Relaxed structures from a DFT study of the aqueous oxidation of the Ge-H bond of Ge(GeH3)F2-H (a cluster model of germanium) by HO2⁻; 3 further explicit waters, multistep oxidation

They can include metastable forms and fragments. Learned potentials proposed many of the starting structures.

The reactants' complex (2 F, 2 Ge, 11 H and 5 O atoms, charge -1, singlet), relaxed in B3LYP-D4 in a continuum of water:
20
pbc="F F F"
F 0.732 -0.289 3.153
Ge 1.261 0.154 1.476
F 2.78 0.992 2.046
Ge -0.175 1.927 0.641
H 1.821 -1.145 0.902
O -1.24 -1.617 -0.291
O -0.944 -1.157 1.064
O 2.412 0.714 -1.099
O 0.614 -1.094 -2.011
O -3.339 -0.202 -0.936
H -0.743 1.51 -0.719
H -1.303 2.14 1.664
H 0.677 3.2 0.508
H -0.856 -1.985 1.566
H 2.191 1.57 -1.493
H 1.761 0.074 -1.489
H -0.08 -1.29 -1.284
H 1.06 -1.939 -2.169
H -2.534 -0.764 -0.682
H -4.096 -0.798 -0.848

The products' complex (2 F, 2 Ge, 11 H and 5 O atoms, charge -1, singlet), relaxed in B3LYP-D4 in a continuum of water:
20
pbc="F F F"
F 2.221 0.816 -1.288
Ge 1.103 0.382 0.175
F -0.223 -0.11 1.524
Ge 2.725 0.835 1.931
H 0.322 -1.809 0.019
O 0.865 -1.266 -0.573
O -2.516 0.56 -1.282
O -0.107 1.625 -0.4
O -0.841 -1.137 -2.81
O -2.635 -1.111 0.976
H 4.082 1.236 1.329
H 2.884 -0.434 2.787
H 2.182 1.978 2.806
H -2.707 -0.063 -0.545
H -1.694 1.012 -0.977
H 0.28 2.106 -1.15
H -0.173 -1.226 -2.095
H -1.521 -0.563 -2.394
H -2.512 -2.045 0.751
H -1.734 -0.786 1.216

An intermediate (2 F, 2 Ge, 11 H and 5 O atoms, charge -1, singlet), relaxed in B3LYP-D4 in a continuum of water:
20
pbc="F F F"
F -0.056 1.707 -1.583
Ge -0.432 0.894 0.182
F -0.614 -0.098 1.855
Ge -1.074 3.049 1.108
H -1.332 -0.139 -0.509
O 0.826 -2.502 -0.923
O 1.986 -2.081 -0.174
O -0.892 -2.644 1.136
O 0.535 -0.569 -3.02
O 1.36 0.47 0.254
H 0.084 4.043 0.896
H -1.389 2.944 2.611
H -2.318 3.573 0.364
H 1.789 -1.113 -0.003
H -0.541 -3.223 1.829
H -0.804 -1.726 1.495
H 0.589 -1.214 -2.285
H 0.139 -2.612 -0.205
H 1.813 0.96 -0.451
H 0.331 0.283 -2.578

An intermediate (2 F, 2 Ge, 11 H and 5 O atoms, charge -1, singlet), relaxed in B3LYP-D4 in a continuum of water:
20
pbc="F F F"
F -1.024 1.428 0.944
Ge 0.75 0.62 0.423
F 2.214 -0.4 -0.28
Ge 1.791 2.815 0.401
H 0.554 -0.393 1.558
O -1.177 1.043 -1.577
O -0.124 0.13 -1.18
O -2.67 -0.76 1.397
O -1.309 -2.252 -0.638
O 1.441 -3.05 -0.385
H 1.073 3.67 -0.657
H 3.284 2.691 0.051
H 1.625 3.462 1.786
H -0.931 -1.393 -0.953
H -2.129 0.052 1.31
H -1.517 1.349 -0.703
H -1.827 -2.597 -1.381
H -2.291 -1.359 0.72
H 1.791 -2.135 -0.355
H 0.475 -2.921 -0.48
